Relaxed structures: I4/mcm Pt3Ge(112) on P213 CoSi(110)

2 cells of Pt3Ge(112) on 3 of CoSi(110), with [1-10] along [1-11]; the film is strained by −2.9% and −4.0% in the plane and +6.9% along its normal. The learned potential PET-MAD placed the film on the substrate, for up to three pairs of terminations. DFT then relaxed up to 6 Å on each side of the interface, with the rest of the substrate held and the rest of the film rigid, and the same atoms of each slab alone.

The strained slab of I4/mcm Pt3Ge(112) alone (20 Ge and 60 Pt atoms), relaxed in r2SCAN+rVV10:
80
Lattice="4.3759 6.1884 0 -8.7518 6.1884 0 0 0 28" pbc="T T F"
Ge -2.448 8.16 6.596
Ge 1.615 5.289 6.893
Pt -6.825 6.616 7.461
Pt -2.667 3.676 7.582
Pt -4.464 7.678 7.947
Pt -2.664 10.224 7.944
Pt 2.169 3.111 7.965
Pt 3.853 5.493 7.965
Pt -2.198 6.214 8.119
Pt -0.529 8.574 8.116
Pt -0.237 4.328 8.186
Pt 1.904 7.355 8.185
Pt -4.62 5.055 8.864
Pt 0.08 1.733 9.099
Ge -0.196 6.571 9.54
Ge -4.638 9.711 9.488
Ge -6.736 6.552 9.804
Pt 1.777 5.175 9.921
Ge -2.738 3.728 9.961
Pt -2.634 8.295 9.956
Pt -1.973 1.478 10.978
Pt -0.363 3.754 10.977
Pt -6.586 8.831 10.954
Pt -4.458 11.841 10.955
Pt -6.341 4.508 11.103
Pt -2.142 5.835 11.086
Pt -4.676 6.863 11.1
Pt -0.15 8.65 11.085
Pt 0.32 6.204 12.315
Pt -4.175 9.38 12.254
Ge 2.273 4.827 12.386
Ge -2.229 8.011 12.495
Ge -0.229 1.953 12.69
Ge -4.592 5.039 12.742
Pt -2.638 3.657 12.776
Pt -7.014 6.751 12.776
Pt -0.117 4.097 14.029
Pt -1.993 6.088 14.027
Pt -4.493 7.191 14.029
Pt 2.167 7.313 14.027
Pt -0.332 8.415 14.027
Pt -6.369 9.182 14.027
Pt -2.209 10.407 14.027
Pt -4.708 11.509 14.027
Pt 0.315 1.562 15.28
Ge -2.091 3.268 15.35
Pt -4.061 4.656 15.28
Ge -6.467 6.362 15.35
Ge -0.184 6.559 15.689
Ge -4.56 9.654 15.689
Pt 1.754 5.191 15.754
Pt -2.622 8.286 15.754
Pt -2.232 5.835 17.007
Pt -0.184 8.732 17.011
Pt -6.608 8.93 17.007
Pt -4.56 11.826 17.011
Pt -2.009 1.506 17.097
Pt -0.403 3.776 17.099
Pt -6.385 4.6 17.097
Pt -4.779 6.87 17.099
Pt 0.267 6.241 18.128
Pt -4.109 9.335 18.128
Ge 0.316 1.567 18.164
Ge -4.059 4.661 18.164
Ge 2.294 4.811 18.543
Ge -2.082 7.905 18.543
Pt -2.192 3.339 19.225
Pt -6.568 6.433 19.225
Pt -1.823 5.932 20.044
Pt -6.199 9.026 20.044
Pt 0.3 4.29 20.057
Pt 2.118 6.862 20.054
Pt -4.076 7.385 20.057
Pt -0.136 8.316 20.051
Pt -2.258 9.956 20.054
Pt -4.512 11.411 20.051
Pt 0.101 1.719 20.487
Pt -4.275 4.814 20.487
Ge 0.171 6.311 21.48
Ge -4.205 9.406 21.48

The interface (48 Co, 20 Ge, 60 Pt and 48 Si atoms), relaxed in r2SCAN+rVV10:
176
Lattice="4.3759 6.1884 0 -8.7518 6.1884 0 0 0 40.32" pbc="T T F"
Si -6.101 6.063 6.564
Si -1.725 6.063 6.564
Si 2.651 6.063 6.564
Si -2.636 3.649 7.122
Si 1.74 3.649 7.122
Co -3.891 5.526 7.138
Co 0.485 5.526 7.138
Si -2.636 9.838 7.122
Co -3.891 11.714 7.138
Co -0.487 3.165 7.781
Co -4.863 9.353 7.781
Co -0.487 9.353 7.781
Co -7.006 7.715 7.952
Co -2.63 7.715 7.952
Co 1.746 7.715 7.952
Si -0.402 1.011 8.457
Si -4.778 7.2 8.457
Si -0.402 7.2 8.457
Co -6.1 5.308 8.699
Co -1.724 5.308 8.699
Co 2.652 5.308 8.699
Si -3.966 4.651 9.21
Si 0.41 4.651 9.21
Si -3.966 10.839 9.21
Si -1.781 3.07 9.574
Si -6.157 9.258 9.574
Si -1.781 9.258 9.574
Si -6.975 6.781 10.146
Si -2.599 6.781 10.146
Si 1.777 6.781 10.146
Co 0.465 2.43 10.17
Co -3.911 8.618 10.17
Co 0.465 8.618 10.17
Co -4.842 6.191 10.818
Co -0.467 6.191 10.818
Co 3.909 6.191 10.818
Co -2.65 4.641 11.066
Co 1.726 4.641 11.066
Co -2.649 10.829 11.066
Co -1.725 2.203 11.705
Si -4.786 4.063 11.692
Si -0.41 4.063 11.692
Co -6.1 8.391 11.705
Co -1.724 8.391 11.705
Si -4.786 10.252 11.692
Si 0.41 1.547 12.269
Si -3.966 7.736 12.269
Si 0.41 7.736 12.269
Si -6.154 6.188 12.657
Si -1.778 6.188 12.657
Si 2.598 6.188 12.657
Si -2.597 3.673 13.249
Co -3.919 5.543 13.237
Co 0.467 5.536 13.246
Si 1.778 3.668 13.266
Si -2.607 9.858 13.256
Co -3.921 11.726 13.251
Co -0.447 3.094 13.89
Co -4.842 9.28 13.903
Co -0.459 9.28 13.887
Co -2.659 7.736 14.145
Co 1.729 7.733 14.131
Co -7.036 7.728 14.158
Si -0.412 0.964 14.812
Co -6.128 5.286 14.79
Co -1.715 5.301 14.767
Co 2.651 5.292 14.799
Si -4.794 7.147 14.793
Si -0.4 7.153 14.803
Si -3.979 4.668 15.345
Si 0.399 4.66 15.393
Si -3.982 10.842 15.39
Si -1.776 3.092 15.732
Si -1.781 9.278 15.745
Si -6.149 9.254 15.803
Co 0.458 2.436 16.345
Co -3.94 8.611 16.339
Co 0.479 8.633 16.309
Si -6.997 6.715 16.423
Si -2.578 6.753 16.399
Si 1.783 6.75 16.385
Co -4.848 6.201 16.945
Co -0.445 6.234 16.969
Co 3.892 6.205 17.029
Co -2.698 4.595 17.138
Co 1.726 4.613 17.199
Co -2.671 10.775 17.219
Co -1.745 2.226 17.798
Co -1.673 8.456 17.817
Si -0.496 4.111 17.932
Si -4.798 4.176 17.914
Co -6.121 8.23 17.909
Si -4.782 10.269 17.887
Si 0.417 1.593 18.45
Si -3.881 7.738 18.462
Si 0.517 7.909 18.482
Pt -2.144 6.18 19.067
Pt 0.592 5.7 19.405
Pt -4.916 5.984 19.656
Pt -3.15 9.612 19.65
Pt 2.582 3.951 19.76
Pt 3.158 6.775 19.827
Pt -0.477 9.415 20.111
Pt -0.334 3.153 20.222
Ge -6.394 7.764 20.404
Ge -2.334 4.557 20.842
Ge -4.358 11.177 21.051
Ge 0.472 7.416 21.164
Pt -2.025 7.244 21.572
Pt -6.276 5.026 21.897
Pt -4.431 8.347 21.852
Pt -0.134 5.18 22.075
Pt -8.038 7.098 22.075
Pt -1.878 1.815 22.274
Pt 1.963 3.428 22.395
Pt -3.88 3.888 22.551
Ge -3.678 6.223 23.226
Ge -2.172 9.176 23.277
Ge 2.132 5.808 23.382
Pt -4.497 10.758 23.443
Pt -0.233 7.637 23.612
Pt -5.897 7.053 23.82
Ge 0.259 2.57 23.91
Pt -1.641 4.036 23.98
Pt -6.561 4.665 25.104
Pt 2.158 7.665 25.111
Pt -3.851 8.5 25.113
Pt 2.389 3.383 25.192
Pt 0.478 5.376 25.174
Pt -2.092 6.488 25.154
Pt -8.427 6.628 25.165
Pt -4.108 3.533 25.261
Pt -0.145 2.952 26.387
Pt -4.521 6.046 26.387
Ge -2.11 4.347 26.457
Ge -6.486 7.441 26.457
Ge 0.357 7.242 26.797
Ge -4.019 10.336 26.797
Pt 2.766 5.542 26.865
Pt -1.61 8.636 26.865
Pt 0.468 0.772 28.116
Pt -2.036 1.877 28.117
Pt 2.107 3.113 28.116
Pt -3.908 3.866 28.116
Pt -6.412 4.971 28.117
Pt 0.236 5.102 28.116
Pt -2.269 6.208 28.116
Pt -4.14 8.197 28.116
Pt -0.149 7.634 29.31
Pt -4.525 10.728 29.31
Ge 2.236 5.991 29.505
Ge -2.14 9.085 29.505
Ge 0.25 2.606 29.745
Ge -4.126 5.7 29.745
Pt -1.688 4.018 29.91
Pt -6.064 7.112 29.91
Pt 2.237 3.551 30.855
Pt -2.139 6.645 30.855
Pt 0.1 0.446 31.036
Pt -4.276 3.54 31.036
Pt 0.352 5.538 31.026
Pt -4.024 8.632 31.026
Pt 1.972 7.786 31.443
Pt -2.404 10.88 31.443
Pt -0.114 2.857 32.265
Pt -4.489 5.951 32.265
Ge -2.272 3.953 32.453
Ge -6.648 7.047 32.453
Pt 2.744 5.531 32.739
Pt -1.632 8.626 32.739
Ge 0.216 7.162 33.051
Ge -4.16 10.257 33.051
Pt -2.088 6.046 33.527
Pt -6.464 9.14 33.527
Pt 0.362 4.914 33.816
Pt -4.014 8.008 33.816

The strained slab of I4/mcm Pt3Ge(112) alone (20 Ge and 60 Pt atoms), relaxed in r2SCAN+rVV10:
80
Lattice="4.3759 6.1884 0 -8.7518 6.1884 0 0 0 28" pbc="T T F"
Pt 2.389 3.856 7.188
Pt 0.482 5.685 7.193
Pt -1.987 6.95 7.188
Pt -3.894 8.779 7.193
Pt 2.991 6.463 7.479
Pt -1.385 9.558 7.479
Ge -1.919 4.604 7.739
Ge -6.296 7.698 7.739
Pt -0.132 3.041 7.859
Pt -4.508 6.136 7.859
Ge 0.176 7.851 8.186
Ge -4.2 10.945 8.186
Pt -3.733 3.915 9.233
Pt -8.109 7.009 9.233
Pt -1.953 1.877 9.523
Pt -6.328 4.971 9.523
Pt 2.126 3.141 9.8
Pt 0.215 5.059 9.765
Pt -2.25 6.235 9.8
Pt -4.161 8.153 9.765
Ge 2.28 5.909 10.717
Pt -0.113 7.642 10.71
Ge -2.096 9.003 10.717
Pt -4.489 10.737 10.71
Ge 0.229 2.493 11.19
Ge -4.147 5.587 11.19
Pt -1.687 3.972 11.322
Pt -6.063 7.066 11.322
Pt 0.251 0.418 12.529
Pt -4.125 3.512 12.529
Pt 0.52 5.377 12.531
Pt 2.13 7.705 12.482
Pt -3.856 8.471 12.531
Pt -2.246 10.799 12.482
Pt 2.39 3.408 12.562
Pt -1.986 6.502 12.562
Pt -0.156 2.961 13.75
Ge -2.122 4.355 13.82
Pt -4.532 6.055 13.75
Ge -6.497 7.449 13.82
Pt 2.755 5.551 14.228
Ge 0.345 7.25 14.16
Pt -1.621 8.645 14.228
Ge -4.03 10.345 14.16
Pt 0.456 0.78 15.478
Pt -2.047 1.886 15.48
Pt 2.096 3.122 15.479
Pt -3.92 3.874 15.478
Pt -6.423 4.98 15.48
Pt 0.224 5.111 15.478
Pt -2.28 6.216 15.479
Pt -4.152 8.205 15.478
Pt -0.161 7.642 16.673
Pt -4.537 10.736 16.673
Ge 2.224 5.999 16.868
Ge -2.152 9.093 16.868
Ge 0.239 2.614 17.108
Ge -4.137 5.708 17.108
Pt -1.7 4.027 17.273
Pt -6.076 7.121 17.273
Pt 2.225 3.559 18.218
Pt -2.151 6.654 18.218
Pt 0.088 0.454 18.399
Pt -4.287 3.548 18.399
Pt 0.34 5.546 18.389
Pt -4.036 8.64 18.389
Pt 1.96 7.795 18.805
Pt -2.416 10.889 18.805
Pt -0.125 2.866 19.628
Pt -4.501 5.96 19.628
Ge -2.283 3.962 19.816
Ge -6.659 7.056 19.816
Pt 2.732 5.54 20.102
Pt -1.644 8.634 20.102
Ge 0.204 7.171 20.414
Ge -4.172 10.265 20.414
Pt -2.1 6.054 20.89
Pt -6.476 9.149 20.89
Pt 0.35 4.922 21.179
Pt -4.025 8.016 21.179

The interface (48 Co, 20 Ge, 60 Pt and 48 Si atoms), relaxed in r2SCAN+rVV10:
176
Lattice="4.3759 6.1884 0 -8.7518 6.1884 0 0 0 40.32" pbc="T T F"
Si -6.101 6.063 6.638
Si -1.725 6.063 6.638
Si 2.651 6.063 6.638
Si -2.636 3.649 7.196
Si 1.74 3.649 7.196
Co -3.891 5.526 7.212
Co 0.485 5.526 7.212
Si -2.636 9.838 7.196
Co -3.891 11.714 7.212
Co -0.487 3.165 7.854
Co -4.863 9.353 7.854
Co -0.487 9.353 7.854
Co -7.006 7.715 8.026
Co -2.63 7.715 8.026
Co 1.746 7.715 8.026
Si -0.402 1.011 8.531
Si -4.778 7.2 8.531
Si -0.402 7.2 8.531
Co -6.1 5.308 8.773
Co -1.724 5.308 8.773
Co 2.652 5.308 8.773
Si -3.966 4.651 9.284
Si 0.41 4.651 9.284
Si -3.966 10.839 9.284
Si -1.781 3.07 9.647
Si -6.157 9.258 9.647
Si -1.781 9.258 9.647
Co 0.465 2.43 10.244
Si -6.975 6.781 10.22
Si -2.599 6.781 10.22
Si 1.777 6.781 10.22
Co -3.911 8.618 10.244
Co 0.465 8.618 10.244
Co -4.842 6.191 10.892
Co -0.467 6.191 10.892
Co 3.909 6.191 10.892
Co -2.65 4.641 11.14
Co 1.726 4.641 11.14
Co -2.649 10.829 11.14
Co -1.725 2.203 11.778
Si -4.786 4.063 11.766
Si -0.41 4.063 11.766
Co -6.1 8.391 11.778
Co -1.724 8.391 11.778
Si -4.786 10.252 11.766
Si 0.41 1.547 12.343
Si -3.966 7.736 12.343
Si 0.41 7.736 12.343
Si -6.154 6.188 12.731
Si -1.778 6.188 12.731
Si 2.598 6.188 12.731
Si -2.599 3.672 13.327
Si 1.773 3.667 13.324
Co -3.919 5.544 13.317
Co 0.461 5.55 13.314
Si -2.601 9.858 13.322
Co -3.921 11.737 13.308
Co -0.457 3.094 13.968
Co -4.836 9.278 13.96
Co -0.447 9.283 13.957
Co -7.027 7.731 14.232
Co -2.644 7.725 14.227
Co 1.727 7.731 14.23
Si -0.402 0.969 14.874
Co -6.108 5.287 14.863
Co -1.716 5.282 14.869
Co 2.646 5.302 14.874
Si -4.789 7.147 14.859
Si -0.406 7.159 14.879
Si -3.952 4.661 15.442
Si 0.435 4.667 15.409
Si -3.976 10.843 15.4
Si -1.787 3.055 15.848
Si -6.16 9.258 15.831
Si -1.786 9.257 15.796
Co 0.458 2.441 16.406
Si 1.773 6.78 16.444
Co -3.933 8.611 16.413
Co 0.452 8.676 16.416
Si -6.958 6.763 16.522
Si -2.545 6.76 16.453
Co -4.83 6.199 17.018
Co 3.943 6.178 17.084
Co -0.417 6.278 17.096
Co -2.697 10.775 17.21
Co -2.628 4.646 17.312
Co 1.701 4.626 17.282
Si -0.479 4.107 17.668
Si -4.848 4.14 17.87
Co -1.732 8.455 17.941
Si -4.825 10.261 17.864
Co -1.692 2.086 18.008
Co -6.066 8.358 18.028
Si -3.852 7.619 18.463
Si 0.476 8.034 18.568
Si 0.534 1.06 18.806
Ge 2.413 6.102 18.987
Ge -2.677 10.217 19.441
Pt 0.699 3.312 19.469
Pt -4.005 5.51 19.585
Ge -1.595 4.877 19.746
Ge -5.815 7.62 20.219
Pt -5.186 10.053 20.236
Pt -0.703 7.05 20.269
Pt -3.129 2.986 20.576
Pt -3.247 8.154 20.715
Pt -7.561 6.017 20.823
Pt -1.032 1.351 20.89
Pt 1.368 5.381 20.998
Pt -5.644 4.049 21.406
Pt -0.836 3.927 21.961
Ge -3.299 4.972 22.241
Pt -5.08 6.611 22.309
Ge 0.86 2.23 22.512
Ge -1.436 8.11 22.598
Ge 3.142 5.498 22.653
Pt 0.819 7.339 22.679
Pt -3.723 10.21 22.668
Pt -1.475 5.81 23.831
Pt -5.867 8.889 23.838
Pt -1.13 1.443 23.927
Pt 1.058 4.719 23.891
Pt -7.402 6.461 23.961
Pt -3.376 7.784 24.03
Pt -3.041 3.414 24.07
Pt -5.546 4.514 24.089
Pt 3.592 5.096 25.213
Pt -0.784 8.197 25.198
Ge 1.201 6.845 25.281
Ge -3.175 9.939 25.281
Ge -1.268 3.948 25.621
Ge -5.644 7.042 25.621
Pt 0.702 2.558 25.689
Pt -3.674 5.652 25.689
Pt -1.368 1.127 26.94
Pt -3.245 3.12 26.94
Pt -5.744 4.222 26.94
Pt 1.347 4.989 26.94
Pt -1.152 6.092 26.941
Pt -7.62 6.214 26.94
Pt -3.029 8.083 26.94
Pt -5.528 9.186 26.941
Ge 1.219 2.185 28.199
Pt -0.72 3.557 28.192
Ge -3.157 5.279 28.199
Pt -5.096 6.652 28.192
Ge 3.107 5.489 28.629
Ge -1.269 8.584 28.629
Pt 0.707 7.194 28.655
Pt -3.668 10.288 28.655
Pt -3.049 3.454 29.82
Pt -1.399 5.791 29.819
Pt -7.425 6.549 29.82
Pt -5.775 8.885 29.819
Pt -1.202 1.419 29.957
Pt -5.578 4.514 29.957
Pt 1.134 4.727 29.961
Pt -3.242 7.821 29.961
Pt -0.646 8.149 31.116
Pt -5.022 11.243 31.116
Ge -1.047 3.793 31.336
Ge -5.423 6.887 31.336
Ge 1.314 6.763 31.623
Ge -3.062 9.857 31.623
Pt 0.941 2.384 31.718
Pt -3.435 5.479 31.718
Pt -2.917 2.874 32.677
Pt -0.808 5.86 32.676
Pt -7.293 5.968 32.677
Pt -5.184 8.954 32.676
Pt -1.012 0.88 32.914
Pt -5.387 3.975 32.914
Pt 1.704 4.73 32.913
Pt -2.672 7.824 32.913
Pt -0.496 3.403 33.745
Pt -4.872 6.497 33.745

The strained slab of I4/mcm Pt3Ge(112) alone (20 Ge and 60 Pt atoms), relaxed in r2SCAN+rVV10:
80
Lattice="4.3759 6.1884 0 -8.7518 6.1884 0 0 0 28" pbc="T T F"
Ge -1.161 4.035 6.99
Ge -5.532 7.127 6.989
Ge 0.927 7.2 6.983
Ge -3.448 10.293 6.983
Pt 0.844 2.618 7.24
Pt -3.528 5.709 7.241
Pt -3.164 3.181 8.145
Pt -1.023 6.208 8.146
Pt -7.54 6.274 8.136
Pt -5.399 9.303 8.137
Pt -1.262 1.229 8.178
Pt -5.638 4.324 8.181
Pt 1.451 5.066 8.18
Pt -2.925 8.16 8.182
Pt -0.687 3.699 9.569
Pt -5.069 6.797 9.567
Ge 1.281 2.31 9.698
Ge -3.099 5.408 9.698
Ge 3.232 5.572 9.812
Ge -1.144 8.666 9.815
Pt 0.821 7.275 9.905
Pt -3.556 10.37 9.903
Pt -1.051 1.488 11.229
Pt -2.925 3.479 11.238
Pt -5.427 4.583 11.229
Pt 1.279 4.78 11.227
Pt -1.223 5.883 11.239
Pt -7.302 6.572 11.24
Pt -3.098 7.873 11.226
Pt -5.598 8.979 11.241
Ge 1.338 6.91 12.543
Pt -0.622 8.294 12.487
Ge -3.038 10.004 12.543
Pt -4.998 11.388 12.488
Ge -1.131 4.012 12.883
Ge -5.506 7.106 12.883
Pt 0.84 2.623 12.951
Pt -3.536 5.717 12.951
Pt -1.231 1.192 14.202
Pt -3.107 3.184 14.201
Pt -5.607 4.286 14.202
Pt 1.484 5.054 14.201
Pt -1.015 6.157 14.203
Pt -7.483 6.279 14.201
Pt -2.892 8.148 14.201
Pt -5.391 9.251 14.203
Ge 1.356 2.25 15.461
Pt -0.583 3.622 15.454
Ge -3.02 5.344 15.461
Pt -4.959 6.716 15.454
Ge 3.244 5.554 15.89
Pt 0.845 7.258 15.917
Ge -1.132 8.648 15.89
Pt -3.531 10.353 15.917
Pt -2.912 3.519 17.082
Pt -1.262 5.856 17.081
Pt -7.288 6.613 17.082
Pt -5.638 8.95 17.081
Pt -1.065 1.484 17.219
Pt -5.441 4.578 17.219
Pt 1.271 4.792 17.223
Pt -3.105 7.886 17.223
Pt -0.508 8.214 18.378
Pt -4.884 11.308 18.378
Ge -0.91 3.858 18.598
Ge -5.286 6.952 18.598
Ge 1.452 6.828 18.885
Ge -2.924 9.922 18.885
Pt 1.078 2.449 18.98
Pt -3.298 5.543 18.98
Pt -2.78 2.939 19.939
Pt -0.671 5.925 19.938
Pt -7.156 6.033 19.939
Pt -5.046 9.019 19.938
Pt -0.874 0.945 20.176
Pt -5.25 4.039 20.176
Pt 1.841 4.794 20.174
Pt -2.534 7.889 20.174
Pt -0.359 3.468 21.007
Pt -4.735 6.562 21.007
